Relaxed structures: amorphous SiO2/HfO2 with an oxide layer of 50% Ag and 50% La

Each slab has the added oxide between SiO2 below and HfO2 above. Learned potentials melted, quenched and relaxed it. DFT then relaxed only its middle, for up to 12 steps.

A slab (Ag4Hf24La4O104Si24), relaxed in r2SCAN:
160
Lattice="10.5 0 0 0 10.5 0 0 0 29" pbc="T T F"
O 10.183 8.895 5.181
O 0.717 1.18 5.404
O 10.373 3.712 5.53
O 9.416 6.224 5.452
O 7.665 4.291 5.802
O 4.187 0.811 5.899
O 5.076 3.48 5.944
Si 9.2 7.764 5.947
Si 0.645 10.102 5.876
O 7.568 8.087 6.001
O 2.205 9.547 6.032
O 2.51 2.918 6.081
Si 9.216 4.729 6.106
Si 0.905 2.618 6.207
O 4.89 8.663 6.354
Si 3.995 2.358 6.473
Si 6.223 4.49 6.55
O 5.842 6.102 6.511
Si 3.746 9.859 6.573
Si 6.169 7.696 6.81
O 10.27 10.38 7.209
O 9.73 7.758 7.482
O 9.373 4.705 7.736
O 0.59 2.769 7.827
O 4.166 2.169 8.093
O 6.368 3.982 8.078
Si 9.988 9.17 8.223
O 3.679 10.112 8.193
O 6.127 0.39 8.375
O 6.428 7.874 8.433
Si 10.389 3.931 8.749
O 0.977 9.071 8.844
Si 4.596 0.791 8.856
O 8.571 9.499 8.9
Si 6.909 9.475 9.032
Ag 8.739 6.739 9.385
O 0.798 5.034 9.46
Si 6.365 4.548 9.635
O 5.226 5.741 9.736
O 9.675 2.995 9.861
O 0.344 0.589 10.22
O 7.723 5.125 10.271
O 4.443 0.94 10.418
Si 1.099 9.658 10.373
O 5.848 3.345 10.617
O 2.81 6.073 10.625
O 6.707 9.495 10.63
O 2.655 9.389 10.701
Si 9.75 1.674 10.793
O 8.299 1.018 10.917
Si 1.458 5.281 10.925
Si 4.37 6.135 11.045
O 4.584 7.687 11.544
O 0.276 8.808 11.494
O 1.693 3.901 11.697
O 0.504 6.265 11.783
Si 7.461 10.417 11.791
Si 3.872 1.093 11.902
O 2.268 1.357 11.942
Si 3.48 8.788 11.974
Si 5.472 3.598 12.193
O 4.663 5.048 12.208
O 10.295 2.144 12.252
Si 1.343 2.564 12.546
Ag 7.757 5.811 12.452
Si 0.771 7.678 12.555
O 4.425 2.407 12.656
O 4.009 10.153 12.685
O 6.416 0.581 12.826
O 2.376 8.003 12.894
O 8.383 9.634 12.869
O 6.67 3.676 13.204
O 1.537 2.641 14.115
O 0.289 7.573 14.062
O 7.317 6.32 14.549
Hf 7.358 10.351 14.508
Ag 9.994 5.72 14.672
O 2.643 5.859 15.127
O 3.493 9.171 15.225
O 0.83 10.194 15.194
La 2.951 1.066 15.251
O 7.838 1.539 15.311
O 6.173 8.965 15.342
La 7.003 3.991 15.448
O 9.223 3.997 15.41
Hf 2.111 7.74 15.386
La 10.135 2.081 15.65
O 8.821 9.127 15.654
Hf 7.546 7.512 16.025
O 4.496 2.885 16.193
Si 10.346 9.435 16.252
Hf 3.58 4.762 16.485
O 5.38 5.489 16.746
O 0.518 8.009 16.684
O 1.553 2.665 16.866
Hf 4.697 9.081 16.904
O 3.215 7.53 17.171
O 3.452 0.261 17.301
O 8.258 6.074 17.264
O 10.181 0.062 17.427
O 6.009 0.231 17.416
O 6.276 7.767 17.675
Hf 5.232 2.026 18.045
O 2.689 4.947 18.19
O 6.449 3.638 18.316
O 10.332 4.375 18.62
Hf 6.372 5.742 18.587
O 3.416 2.386 18.743
Hf 1.581 3.282 18.689
Hf 9.751 6.352 18.775
O 9.183 8.428 18.831
O 4.262 9.02 19.03
Ag 8.668 2.936 19.208
Hf 2.938 7.382 19.192
Hf 3.048 0.273 19.282
O 1.669 9.217 19.315
La 6.744 9.5 19.433
Hf 10.222 10.006 19.384
O 1.205 1.272 19.691
O 4.775 6.356 19.663
O 1.138 6.591 19.701
O 8.478 0.623 19.757
O 5.003 0.877 19.801
O 8.075 6.107 19.782
O 3.044 2.594 21.427
O 6.543 2.591 21.427
O 10.05 2.596 21.429
O 3.042 7.844 21.425
O 6.547 7.84 21.423
O 10.054 7.846 21.426
O 3.045 0.067 21.627
O 6.544 0.064 21.621
O 10.046 0.067 21.625
O 3.04 5.316 21.624
O 6.543 5.314 21.62
O 10.044 5.317 21.62
Hf 1.295 1.182 21.913
Hf 4.793 1.18 21.912
Hf 8.293 1.178 21.912
Hf 1.293 6.433 21.91
Hf 4.791 6.428 21.906
Hf 8.292 6.429 21.908
Hf 3.04 3.844 23.012
Hf 6.54 3.842 23.012
Hf 10.043 3.845 23.012
Hf 3.044 9.092 23.012
Hf 6.544 9.09 23.01
Hf 10.047 9.095 23.014
O 4.792 2.547 23.385
O 8.289 2.547 23.384
O 1.294 2.552 23.385
O 1.29 4.994 23.439
O 4.792 4.988 23.433
O 8.292 4.989 23.435
O 1.294 7.8 23.386
O 4.795 7.795 23.379
O 8.294 7.797 23.379
O 1.296 10.242 23.442
O 4.796 10.237 23.437
O 8.292 10.239 23.438

A slab (Ag4Hf24La4O104Si24), relaxed in r2SCAN:
160
Lattice="10.5 0 0 0 10.5 0 0 0 29" pbc="T T F"
O 1.71 0.561 5.23
O 2.025 3.406 5.358
O 2.77 6.049 5.62
O 9.518 6.581 5.61
O 8.828 3.955 5.669
O 4.935 7.755 5.733
O 2.35 8.626 5.738
O 10.242 9.147 5.704
Si 1.447 2 5.951
O 10.325 1.927 6.074
Si 1.227 9.735 6.073
O 7.623 1.511 6.179
Si 3.375 7.465 6.188
Si 2.111 4.739 6.334
O 7.717 8.217 6.285
Si 8.882 2.516 6.446
Si 9.323 7.994 6.392
Si 9.522 5.212 6.453
Si 6.15 8.318 6.705
O 0.576 4.932 6.832
O 5.924 9.937 6.797
Si 6.875 0.625 7.345
O 2.175 1.933 7.408
O 3.033 4.495 7.629
O 1.116 10.161 7.663
O 8.635 5.38 7.82
O 3.365 7.484 7.814
O 9.944 7.774 7.898
O 8.842 2.826 8.044
O 5.944 7.46 8.085
O 8.086 10.448 8.19
O 5.98 1.523 8.337
Si 1.67 0.915 8.561
Si 8.258 4.146 8.795
Si 4.543 7.228 8.903
O 6.67 3.954 9.019
Si 3.388 4.428 9.189
Si 5.777 2.666 9.447
O 4.253 3.099 9.425
Si 9.86 8.254 9.417
O 2.777 0.218 9.544
O 4.254 5.755 9.536
O 0.826 1.891 9.575
O 10.086 9.892 9.656
Si 8.463 10.041 9.703
O 8.26 8.405 9.832
O 2.126 4.164 10.176
O 9.031 4.324 10.172
O 4.629 8.237 10.175
O 0.394 7.623 10.468
Si 1.442 2.813 10.783
O 7.966 0.447 10.902
O 6.064 2.16 10.96
Si 2.632 0.228 11.162
O 2.469 1.803 11.597
Si 9.319 3.937 11.712
Si 4.83 8.629 11.744
O 1.341 9.912 11.681
O 0.311 3.309 11.806
Si 7.273 1.556 11.869
Si 0.493 8.537 11.855
O 3.986 10.096 11.856
O 8.283 2.773 12.176
O 6.299 8.801 12.337
O 9.113 5.233 12.608
O 4.068 7.51 12.645
O 9.545 8.523 12.56
O 1.461 7.625 12.794
O 6.861 0.862 13.252
Ag 7.095 5.078 13.406
Ag 4.327 0.948 13.709
Si 2.837 7.486 13.697
Hf 7.798 9.296 13.701
La 10.218 6.584 14.257
O 9.383 10.321 14.362
O 2.548 6.126 14.485
O 2.941 8.734 14.725
O 8.067 7.604 14.901
O 6.003 4.563 15.154
O 4.204 2.298 15.41
O 9.385 2.185 15.48
Si 9.965 0.687 15.569
O 9.324 5.083 15.592
O 7.108 9.855 15.569
O 1.084 0.505 15.67
La 6.765 2.07 15.732
Ag 5.022 9.457 15.771
O 10.49 8.172 16.101
O 1.552 3.5 16.343
La 3.681 5.085 16.282
Hf 7.402 5.437 16.331
Hf 2.59 1.75 16.38
Hf 1.854 8.836 16.543
Hf 8.533 8.678 16.77
Hf 9.992 3.633 16.896
O 9.363 0.074 17.002
O 3.315 10.325 16.976
O 7.829 3.736 17.167
O 2.658 7.17 17.272
O 5.802 6.159 17.444
O 8.291 6.834 17.606
O 6.275 1.435 17.795
O 10.447 2.13 18.221
O 2.995 2.001 18.291
O 10.348 4.98 18.336
O 6.819 8.96 18.343
O 1.328 9.554 18.342
O 3.258 4.845 18.545
O 9.497 8.697 18.758
Hf 10.172 0.234 18.994
Ag 5.067 3.307 19.014
Hf 3.058 0.006 19.096
Hf 6.534 7.078 19.1
Hf 6.547 0.227 19.247
Hf 9.879 6.77 19.227
O 3.958 8.713 19.162
Hf 3.144 6.887 19.272
La 1.573 3.467 19.525
O 8.367 0.66 19.88
O 1.291 6.384 19.942
O 4.774 0.753 19.969
O 1.353 0.864 20.002
O 8.141 6.203 19.98
O 4.932 6.253 19.971
O 3.035 2.295 21.584
O 6.535 2.303 21.589
O 10.029 2.299 21.578
O 3.044 7.544 21.579
O 10.034 7.545 21.574
O 6.551 7.551 21.583
O 3.04 5.016 21.78
O 6.539 5.023 21.786
O 10.039 5.017 21.775
O 3.042 10.268 21.771
O 6.54 10.272 21.778
O 10.037 10.272 21.768
Hf 1.288 0.884 22.057
Hf 4.79 0.887 22.069
Hf 8.288 0.891 22.063
Hf 1.289 6.13 22.061
Hf 4.79 6.135 22.068
Hf 8.293 6.138 22.065
Hf 3.036 3.546 23.171
Hf 10.036 3.547 23.167
Hf 6.537 3.552 23.175
Hf 3.042 8.798 23.162
Hf 6.545 8.8 23.168
Hf 10.04 8.799 23.158
O 1.281 2.25 23.532
O 4.783 2.253 23.545
O 8.289 2.257 23.541
O 1.29 7.502 23.527
O 4.795 7.503 23.538
O 8.3 7.507 23.54
O 1.287 4.693 23.595
O 4.784 4.696 23.6
O 8.29 4.701 23.596
O 1.291 9.944 23.582
O 4.79 9.944 23.592
O 8.293 9.95 23.589

A slab (Ag4Hf24La4O104Si24), relaxed in r2SCAN:
160
Lattice="10.5 0 0 0 10.5 0 0 0 29" pbc="T T F"
O 8.546 9.016 5.212
O 9.991 1.163 5.409
O 8.214 6.169 5.442
O 1.482 3.083 5.838
O 9.409 3.753 5.855
O 6.736 4.058 6.038
Si 7.879 7.685 5.976
Si 9.007 10.452 5.964
O 2.165 5.665 6.121
O 6.249 7.796 6.131
O 7.59 0.715 6.181
Si 10.462 2.546 6.198
Si 8.198 4.75 6.285
O 3.49 7.952 6.425
O 4.088 3.887 6.458
Si 2.477 4.132 6.606
O 5.176 10.099 6.647
Si 4.969 8.501 6.869
Si 2.273 7.023 7.019
Si 5.566 3.624 7.086
O 0.841 7.789 7.068
Si 6.334 0.602 7.199
O 9.816 9.944 7.289
O 5.664 2.043 7.399
O 8.616 7.689 7.413
O 10.492 2.224 7.781
Si 10.016 8.405 7.79
O 8.33 4.993 7.902
O 2.137 4.033 8.191
O 5.89 4.426 8.485
O 2.608 6.528 8.544
O 4.992 8.235 8.458
O 6.987 0.029 8.564
O 2.666 1.694 9.174
Si 7.31 4.896 9.166
Si 9.649 2.631 9.25
Si 3.791 7.408 9.311
O 10.252 8.38 9.388
Si 2.073 3.093 9.504
O 9.067 1.2 9.739
O 8.342 3.594 9.701
Ag 2.535 10.315 9.797
Si 7.691 0.382 10.02
O 0.483 3.096 10.126
O 7.165 6.076 10.186
O 4.524 6.325 10.213
O 2.872 8.306 10.294
O 8.247 9.518 10.714
O 2.875 3.844 10.752
Si 9.649 8.712 10.852
O 6.714 1.163 11.08
Si 5.831 6.105 11.132
O 5.563 4.514 11.503
Ag 1.947 6.733 11.577
O 9.336 7.339 11.652
O 0.311 9.481 11.733
Si 4.126 3.801 11.797
Ag 4.124 9.111 11.799
O 4.444 2.22 12.057
O 6.01 7.258 12.168
Si 5.715 1.189 12.39
O 0.521 5.611 12.802
O 5.455 10.206 12.913
O 3.45 4.733 13.007
La 0.592 3.265 13.063
Si 9.875 6.716 13.063
Si 0.564 9.501 13.374
O 9.131 3.354 13.55
O 6.231 1.934 13.804
O 10.12 0.207 13.923
O 0.005 8.024 13.883
O 2.079 9.646 13.884
O 8.655 6.236 13.992
O 3.888 7.391 14.093
O 5.655 5.441 14.197
Si 4.098 5.765 14.168
La 6.667 7.719 14.291
La 7.553 4.144 14.898
Si 5.31 1.738 15.181
Hf 3.562 9.107 15.241
O 4.39 0.459 15.34
O 1.708 3.121 15.337
O 4.386 3.069 15.329
O 3.245 5.364 15.512
O 7.664 9.576 15.635
Hf 9.231 0.327 15.718
Si 3.067 3.805 15.887
Ag 9.601 7.381 16.059
O 9.833 2.142 16.236
O 7.114 6.071 16.197
O 5.309 8.568 16.152
O 6.496 2.059 16.267
O 0.053 9.68 16.517
O 2.607 8.59 16.924
Hf 1.005 2.399 17.31
O 2.82 3.664 17.497
Hf 6.698 9.275 17.478
O 2.612 0.884 17.679
O 8.093 0.483 17.81
O 8.207 7.805 17.79
O 7.661 4.023 18.024
Hf 1.366 9.786 18.03
Hf 6.734 6.024 18.072
Hf 6.771 2.109 18.265
O 5.55 0.244 18.403
O 4.913 5.311 18.457
O 0.294 0.962 18.576
O 0.227 3.547 18.608
O 5.861 7.794 18.64
La 3.694 7.448 18.912
O 10.175 5.997 19.024
Hf 3.825 0.834 19.339
O 5.111 2.585 19.259
Hf 3.612 4.08 19.382
Hf 9.179 4.307 19.419
O 10.496 9.116 19.394
Hf 9.182 0.361 19.527
Hf 9.201 7.599 19.498
O 2.752 9.57 19.706
O 8.133 2.22 19.864
O 2.613 5.71 19.932
O 7.783 5.927 19.918
O 2.614 2.357 19.953
O 7.907 9.345 19.96
O 3.843 0.597 21.559
O 9.095 0.599 21.567
O 3.841 4.101 21.56
O 9.092 4.102 21.567
O 3.844 7.599 21.559
O 9.094 7.598 21.566
O 1.315 0.604 21.758
O 6.567 0.606 21.758
O 1.313 4.104 21.756
O 6.566 4.105 21.759
O 1.316 7.603 21.757
O 6.568 7.605 21.76
Hf 2.429 2.355 22.043
Hf 2.43 5.853 22.044
Hf 2.431 9.353 22.044
Hf 7.681 2.355 22.05
Hf 7.682 5.854 22.052
Hf 7.683 9.355 22.051
Hf 5.094 0.603 23.144
Hf 5.094 4.103 23.144
Hf 10.347 4.103 23.149
Hf 5.094 7.603 23.145
Hf 10.347 7.603 23.149
Hf 10.347 0.603 23.151
O 3.799 2.352 23.514
O 9.051 2.355 23.523
O 3.801 5.855 23.515
O 9.052 5.855 23.526
O 3.801 9.351 23.517
O 9.053 9.351 23.524
O 0.993 2.354 23.571
O 6.24 2.354 23.572
O 0.994 5.852 23.57
O 6.241 5.853 23.572
O 0.993 9.355 23.57
O 6.241 9.356 23.571

A slab (Ag4Hf24La4O104Si24), relaxed in r2SCAN:
160
Lattice="10.5 0 0 0 10.5 0 0 0 29" pbc="T T F"
O 1.194 2.421 5.181
O 9.444 0.815 5.54
O 3.773 2.955 5.606
O 1.853 4.984 5.563
O 1.628 7.661 5.659
O 5.391 8.342 5.815
O 7.312 9.922 5.839
Si 2.246 3.444 5.898
O 3.962 6.274 5.885
O 5.031 0.62 5.955
Si 0.433 1.247 6.003
O 1.341 10.381 5.96
O 9.752 8.802 6.129
Si 2.404 6.354 6.253
O 6.418 5.698 6.386
Si 0.856 8.887 6.397
Si 5.823 9.786 6.428
Si 8.786 10.09 6.392
Si 4.861 2.137 6.513
O 6.269 3.005 6.525
Si 5.295 6.881 6.528
Si 6.443 4.4 7.378
O 0.125 1.775 7.506
O 2.088 3.343 7.497
O 2.34 6.485 7.883
O 1.108 8.76 7.995
O 8.699 10.322 8.008
O 4.353 1.982 8.064
O 5.27 7.155 8.13
O 5.719 9.681 8.057
O 5.158 4.375 8.373
O 7.704 4.504 8.409
Si 0.986 2.712 8.486
Si 1.553 7.498 8.896
Si 5.941 8.342 8.986
O 0.121 3.906 9.133
O 7.528 8.173 9.059
Si 4.865 2.978 9.233
Si 8.56 9.383 9.343
Si 9.032 4.435 9.412
O 1.464 1.917 9.765
O 2.698 8.275 9.821
O 9.808 8.56 9.95
O 6.271 2.544 9.955
O 8.943 5.938 9.985
O 0.816 6.581 9.962
O 5.265 8.358 10.444
O 3.844 2.758 10.47
O 8.593 3.447 10.62
Si 9.917 7.061 10.617
O 8.009 10.227 10.62
O 3.985 0.004 10.684
Si 3.755 8.876 10.871
O 10.104 1.094 11.242
Si 7.177 2.981 11.213
Si 0.898 2.069 11.295
Si 3.735 1.409 11.42
Si 8.729 0.549 11.808
O 2.191 1.311 11.99
O 7.574 1.669 12.149
O 0.78 3.46 12.076
O 6.527 4.04 12.221
O 9.863 7.072 12.201
O 3.409 8.491 12.397
O 4.568 1.685 12.775
O 8.902 10.29 13.259
O 2.679 5.005 13.543
La 0.151 5.304 13.645
Ag 8.104 7.5 13.612
O 0.97 9.542 13.649
Si 6.703 4.419 13.82
O 0.289 1.606 13.905
La 2.327 2.615 14.014
O 8.038 5.327 14.024
Si 10.365 0.105 14.158
La 6.233 0.856 14.188
O 5.329 5.203 14.255
Hf 2.572 8.547 14.254
O 6.74 3.021 14.695
Si 3.744 5.384 14.689
O 4.012 10.12 14.733
O 3.719 6.97 15.115
O 1.049 7.087 15.091
O 0.792 3.965 15.431
Ag 5.705 7.914 15.7
O 10.045 10.39 15.73
O 3.415 4.243 15.866
O 6.918 10.033 16.021
Ag 8.513 8.441 16.26
O 2.16 9.126 16.277
O 2.146 1.553 16.415
Hf 3.591 0.064 16.64
Ag 5.729 3.789 16.656
Hf 1.119 7.413 17.035
Hf 1.708 3.58 17.08
O 5.026 1.457 17.253
Hf 0.566 0.459 17.411
O 9.571 6.676 17.401
O 0.053 2.411 17.74
O 5.092 5.747 17.67
O 4.9 9.293 17.659
O 0.164 9.018 17.869
Hf 6.693 0.087 17.979
O 1.36 5.437 17.977
O 8.739 0.475 18.113
O 2.56 10.433 18.513
O 3.262 3.567 18.596
O 2.76 7.425 18.592
La 6.934 6.312 18.726
O 6.967 2.054 18.823
O 8.417 4.427 18.764
O 7.487 8.805 18.813
Hf 3.753 5.59 19.102
Hf 10.08 5.555 19.076
Hf 4.878 2.343 19.172
Hf 9.061 2.408 19.184
Hf 3.813 9.031 19.305
Hf 9.369 9.261 19.348
O 5.197 0.339 19.752
O 10.412 0.501 19.789
O 5.374 4.199 19.824
O 5.071 7.316 19.821
O 0.087 3.785 19.866
O 10.261 7.425 19.855
O 3.949 2.202 21.422
O 9.2 2.203 21.42
O 3.948 5.705 21.421
O 9.198 5.705 21.419
O 3.948 9.203 21.419
O 9.199 9.205 21.419
O 1.227 2.196 21.617
O 6.477 2.197 21.617
O 1.227 5.695 21.616
O 6.477 5.695 21.618
O 1.227 9.196 21.616
O 6.477 9.196 21.616
Hf 0.113 0.446 21.905
Hf 5.364 0.446 21.904
Hf 0.114 3.946 21.904
Hf 5.364 3.948 21.906
Hf 0.115 7.446 21.902
Hf 5.364 7.446 21.905
Hf 2.7 2.195 23.006
Hf 7.951 2.197 23.006
Hf 2.699 5.695 23.006
Hf 7.95 5.696 23.004
Hf 2.7 9.195 23.004
Hf 7.95 9.196 23.005
O 1.555 0.445 23.43
O 3.995 0.448 23.377
O 6.805 0.446 23.429
O 9.246 0.451 23.378
O 1.554 3.945 23.431
O 6.805 3.946 23.433
O 3.995 3.95 23.377
O 9.246 3.951 23.375
O 1.554 7.445 23.429
O 6.805 7.446 23.43
O 3.995 7.451 23.378
O 9.246 7.451 23.375

A slab (Ag4Hf24La4O104Si24), relaxed in r2SCAN:
160
Lattice="10.5 0 0 0 10.5 0 0 0 29" pbc="T T F"
O 4.05 3.231 5.266
O 6.595 4.036 5.338
O 1.349 4.02 5.518
O 7.47 6.649 5.529
O 6.12 1.372 5.676
O 3.249 5.728 5.749
O 5.039 7.69 5.684
Si 5.555 2.891 5.851
O 9.084 4.483 5.937
O 6.96 9.418 5.886
Si 2.902 4.169 5.998
Si 7.578 5.099 6.103
Si 6.583 7.89 6.165
O 8.576 0.774 6.357
Si 0.034 3.964 6.503
Si 3.808 7.034 6.513
Si 7.029 0.372 6.612
O 2.605 8.134 6.622
O 0.008 2.388 6.891
O 0.534 10.145 6.855
Si 9.966 0.881 7.167
O 5.448 2.96 7.457
Si 1.488 8.949 7.508
O 2.979 3.756 7.59
O 6.995 5.216 7.638
O 0.316 5.029 7.694
O 6.71 7.757 7.79
O 4.504 6.445 7.887
O 0.514 7.755 8.064
O 6.599 0.377 8.236
Si 4.164 3.02 8.414
Si 6.077 6.374 8.357
O 2.411 9.719 8.594
O 9.461 0.794 8.697
Si 0.559 6.25 8.705
O 3.743 1.508 8.822
O 2.026 6.138 9.394
Si 6.399 10.036 9.546
Si 2.625 0.537 9.553
O 1.228 1.399 9.623
O 4.687 3.756 9.786
O 9.891 6.121 9.79
O 6.11 6.427 9.928
Si 10.242 0.987 10.124
O 5.09 9.354 10.133
O 7.148 3.208 10.757
O 9.586 2.228 10.916
Si 2.172 6.657 10.932
O 7.24 9.965 10.903
O 3 0.202 11.04
O 10.261 10.096 10.989
O 1.572 8.163 11.052
Si 5.595 3.562 11.164
O 3.722 6.597 11.326
Si 10.013 6.01 11.417
Si 5.33 6.436 11.354
Si 8.514 3.22 11.666
Si 5.826 9.317 11.745
O 9.092 4.759 11.801
O 1.106 5.742 11.784
Si 0.252 8.763 11.807
O 9.647 7.544 11.881
O 5.711 5.009 11.96
O 5.946 7.743 12.104
O 4.989 2.552 12.214
O 5.343 10.198 12.934
La 3.182 1.28 13.011
O 8.243 2.729 13.164
O 0.624 9.139 13.316
Ag 10.208 2.77 14.058
O 1.781 2.749 14.314
O 4.444 4.775 14.538
O 2.857 9.878 14.512
La 6.375 3.168 14.683
O 10.047 6.307 14.755
Si 1.354 9.362 14.752
Ag 8.258 7.32 15.142
O 4.194 1.99 15.173
Ag 5.438 6.567 15.166
Hf 3.106 3.765 15.397
O 0.526 0.01 15.51
Ag 8.961 0.471 15.519
La 5.114 10.098 15.488
O 1.414 7.998 15.723
O 6.975 1.17 15.901
O 7.047 4.83 15.927
Si 0.644 6.49 15.855
O 6.529 8.342 15.891
O 1.681 5.215 15.973
La 1.823 1.254 17.143
O 3.118 3.466 17.469
O 0.321 6.602 17.493
O 5.726 2.995 17.64
O 3.154 9.781 17.56
O 5.619 6.543 17.726
O 8.247 3.098 17.808
O 8.135 6.618 17.82
O 8.225 9.954 17.806
O 5.714 10.155 17.756
Hf 6.894 4.831 17.886
Hf 7.019 1.365 17.993
O 2.825 6.623 18.028
Hf 6.838 8.278 17.982
O 0.574 2.984 18.084
Hf 1.674 4.842 18.177
Hf 1.727 8.386 18.191
O 0.613 10.244 18.29
Hf 4.389 3.037 19.238
Hf 9.51 3.234 19.311
Hf 4.377 6.537 19.316
Hf 9.472 6.58 19.293
Hf 9.479 9.9 19.337
Hf 4.333 10.14 19.296
O 5.457 4.775 19.487
O 0.207 8.17 19.535
O 5.438 8.331 19.491
O 3.042 1.348 19.578
O 5.631 1.355 19.566
O 0.204 4.977 19.551
O 8.559 1.316 19.673
O 8.191 4.831 19.732
O 2.938 4.714 19.771
O 8.165 8.294 19.776
O 2.917 8.474 19.805
O 4.122 3.074 21.437
O 9.372 3.076 21.431
O 4.12 6.573 21.43
O 9.37 6.574 21.425
O 4.125 10.078 21.436
O 9.374 10.079 21.429
O 1.592 3.075 21.631
O 6.841 3.073 21.629
O 1.589 6.575 21.62
O 6.84 6.574 21.619
O 1.595 10.078 21.63
O 6.842 10.074 21.627
Hf 2.709 1.327 21.921
Hf 7.958 1.324 21.914
Hf 2.706 4.827 21.914
Hf 7.956 4.825 21.908
Hf 2.706 8.324 21.912
Hf 7.956 8.324 21.906
Hf 0.117 3.075 23.02
Hf 5.37 3.073 23.022
Hf 0.117 6.575 23.012
Hf 5.369 6.572 23.014
Hf 0.12 10.074 23.017
Hf 5.371 10.072 23.021
O 1.263 1.325 23.444
O 4.072 1.327 23.4
O 6.515 1.321 23.44
O 9.32 1.327 23.391
O 1.262 4.828 23.438
O 4.07 4.828 23.392
O 6.514 4.825 23.436
O 9.319 4.83 23.387
O 1.264 8.322 23.436
O 4.072 8.323 23.387
O 6.515 8.32 23.436
O 9.321 8.326 23.382

A slab (Ag4Hf24La4O104Si24), relaxed in r2SCAN:
160
Lattice="10.5 0 0 0 10.5 0 0 0 29" pbc="T T F"
O 5.556 5.339 5.346
O 2.915 6.08 5.373
O 3.831 10.454 5.385
O 4.749 7.971 5.466
O 6.627 9.704 5.489
O 1.243 9.675 5.62
O 7.293 3.114 5.898
Si 4.431 6.442 5.851
O 9.223 9.119 5.888
Si 5.069 9.499 5.925
O 1.045 4.351 6.007
O 0.517 7.113 6.005
Si 2.395 0.167 6.183
O 1.891 1.73 6.238
O 9.864 2.401 6.309
Si 6.113 4.17 6.344
Si 1.555 5.878 6.262
Si 0.204 8.68 6.396
Si 7.862 9.688 6.566
Si 0.844 2.901 6.743
O 4.822 3.277 6.817
Si 8.362 2.306 6.875
O 8.015 0.734 7.054
O 4.457 6.346 7.465
O 5.171 9.845 7.524
O 6.718 4.893 7.683
O 2.683 10.059 7.67
O 1.917 5.953 7.843
O 7.599 8.615 7.781
O 0.293 8.938 8.004
O 8.348 3.036 8.346
Si 4.509 2.993 8.396
O 0.941 3.118 8.356
Si 3.371 5.82 8.528
Si 4.021 10.445 8.506
O 3.85 1.557 8.595
Si 7.117 3.914 8.927
O 3.652 4.265 8.946
O 5.876 2.932 9.264
O 0.761 0.641 9.418
Si 7.862 8.723 9.419
Si 0.312 9.581 9.46
Si 0.787 2.231 9.739
O 3.333 6.874 9.775
O 8.01 7.166 9.871
O 9.266 9.449 9.914
O 3.885 9.589 9.868
O 6.684 9.474 10.185
O 7.494 4.64 10.319
O 1.401 8.732 10.33
Si 2.962 8.308 10.496
O 10.014 2.62 10.601
O 2.099 2.544 10.69
Si 7.633 6.159 11.059
Si 3.095 2.476 11.922
O 8.988 5.809 11.932
O 6.335 6.538 11.883
O 3.511 8.307 11.99
La 5.423 9.81 11.953
O 3.941 1.193 12.108
La 8.718 3.174 12.203
O 6.967 1.406 12.448
Ag 4.671 5.322 12.411
O 3.161 3.733 12.873
O 0.096 4.346 13.364
Si 9.779 5.75 13.406
O 0.21 7.023 13.661
Si 7.342 0.965 13.939
Ag 2.325 7.65 13.921
O 8.943 1.399 13.99
O 6.917 9.894 14.146
O 8.415 5.344 14.306
O 1.116 1.466 14.617
Ag 10.22 8.74 14.918
O 4.277 8.043 14.977
O 6.577 1.872 15.055
La 1.793 3.666 15.102
Si 10.093 1.461 15.22
Ag 2.175 10.082 15.506
Hf 5.92 8.767 15.584
O 6.685 6.917 15.672
O 4.69 0.179 15.824
O 4.157 2.913 15.77
Si 8.008 5.965 15.773
Si 5.226 1.717 15.933
O 9.957 2.959 15.857
O 9.741 0.077 15.982
O 9.286 6.919 16.047
O 7.936 4.952 17.063
O 2.59 4.739 17.214
La 3.959 6.825 17.328
O 2.797 8.965 17.503
O 5.518 1.776 17.581
O 5.495 8.851 17.566
O 8.183 1.634 17.72
O 5.287 4.98 17.716
O 8.14 8.778 17.711
O 2.94 1.607 17.764
O 10.457 5.191 17.818
O 0.171 8.695 17.811
O 0.197 1.662 17.877
Hf 9.381 3.365 17.905
Hf 4.017 3.41 17.997
Hf 9.452 7.083 18.039
Hf 4.038 10.426 18.089
Hf 9.367 10.447 18.102
O 2.547 6.837 19.12
Hf 1.412 5.136 19.218
Hf 6.613 5.181 19.203
Hf 6.754 8.648 19.237
Hf 1.539 1.661 19.315
Hf 6.836 1.709 19.258
O 7.871 3.546 19.324
O 7.876 6.802 19.265
Hf 1.563 8.66 19.253
O 2.632 3.483 19.488
O 5.401 6.97 19.628
O 2.68 10.384 19.606
O 7.882 10.438 19.571
O 5.373 10.451 19.639
O 5.336 3.336 19.687
O 0.085 3.41 19.684
O 0.137 6.943 19.746
O 0.143 10.402 19.731
O 1.262 1.668 21.361
O 6.512 1.669 21.359
O 1.264 5.169 21.363
O 6.513 5.17 21.361
O 1.266 8.663 21.366
O 6.514 8.666 21.362
O 3.986 1.677 21.555
O 9.235 1.667 21.553
O 3.984 5.179 21.557
O 9.236 5.171 21.557
O 3.986 8.674 21.556
O 9.237 8.668 21.556
Hf 5.101 3.427 21.843
Hf 10.351 3.42 21.844
Hf 5.103 6.926 21.845
Hf 10.355 6.92 21.849
Hf 5.101 10.424 21.843
Hf 10.351 10.419 21.844
Hf 2.515 1.675 22.945
Hf 7.763 1.668 22.944
Hf 2.515 5.175 22.949
Hf 7.766 5.169 22.946
Hf 7.767 8.668 22.946
Hf 2.518 8.673 22.95
O 1.219 3.425 23.319
O 6.469 3.423 23.317
O 1.224 6.919 23.324
O 6.474 6.92 23.319
O 1.22 10.425 23.319
O 6.468 10.423 23.318
O 3.662 3.426 23.369
O 8.911 3.417 23.367
O 3.667 6.927 23.376
O 8.915 6.92 23.374
O 3.661 10.426 23.368
O 8.911 10.418 23.368
